Relaxed surfaces of Th3Te2O4 (I4/mmm)

Miller indices refer to the conventional cell with roughly a = 4.0 Å, c = 21.6 Å. A slab's termination, or an adsorbate's site, needn't be the most stable one. Unless it was free, the lattice is the bulk crystal's, which may come from another functional.

A (001) slab (4 O, 2 Te and 3 Th atoms), relaxed in r2SCAN+rVV10:
9
Lattice="3.9986 0 0 0 3.9986 0 0 0 24.2901" pbc="T T F"
Te 0 0 7.783
Th 1.999 1.999 9.424
O 1.999 0 10.771
O 0 1.999 10.771
Th 0 0 12.145
O 1.999 0 13.519
O 0 1.999 13.519
Th 1.999 1.999 14.866
Te 0 0 16.508

A (118) slab (24 O, 12 Te and 18 Th atoms), relaxed in r2SCAN+rVV10:
54
Lattice="5.6549 0 0 2.8275 16.0854 0 0 0 27.7477" pbc="T T F"
Te 5.655 13.717 7.836
Th 2.827 14.756 9.117
O 1.331 4.333 9.243
O 4.324 4.333 9.243
Th 5.655 6.121 9.198
O 1.309 0.555 9.289
O 4.346 0.555 9.289
Th 5.655 2.409 9.409
Te 2.827 7.427 9.435
Te 2.827 11.491 9.664
Th 5.655 12.566 10.857
Th 2.827 0.385 11.037
O 4.239 14.497 11.032
O 7.071 14.497 11.032
Th 2.827 4.374 11.054
O 1.406 2.419 11.241
O 4.249 2.419 11.241
Te 5.655 9.317 11.464
Te 5.655 5.532 12.172
Th 2.827 10.426 12.748
O 4.234 12.354 12.842
O 7.076 12.354 12.842
Th 2.827 14.361 12.972
O 1.401 0.283 13.088
O 4.254 0.283 13.088
Th 5.655 2.221 13.189
Te 2.827 7.147 13.488
Te 2.827 3.337 14.26
Th 5.655 8.263 14.558
O 4.254 10.201 14.66
O 7.056 10.201 14.66
Th 5.655 12.209 14.775
O 4.248 14.216 14.905
O 7.062 14.216 14.905
Th 2.827 0.058 14.999
Te 5.655 4.952 15.576
Te 5.655 1.167 16.284
O 4.249 8.065 16.507
O 7.061 8.065 16.507
Th 2.827 6.11 16.694
Th 2.827 10.099 16.711
O 4.243 12.072 16.716
O 7.066 12.072 16.716
Th 2.827 14.003 16.89
Te 5.655 15.079 18.083
Te 2.827 3.057 18.312
Th 5.655 8.075 18.338
O 1.331 6.151 18.504
O 4.324 6.151 18.504
O 4.346 9.929 18.459
O 6.964 9.929 18.459
Th 5.655 4.363 18.55
Th 5.655 11.813 18.63
Te 2.827 12.852 19.912
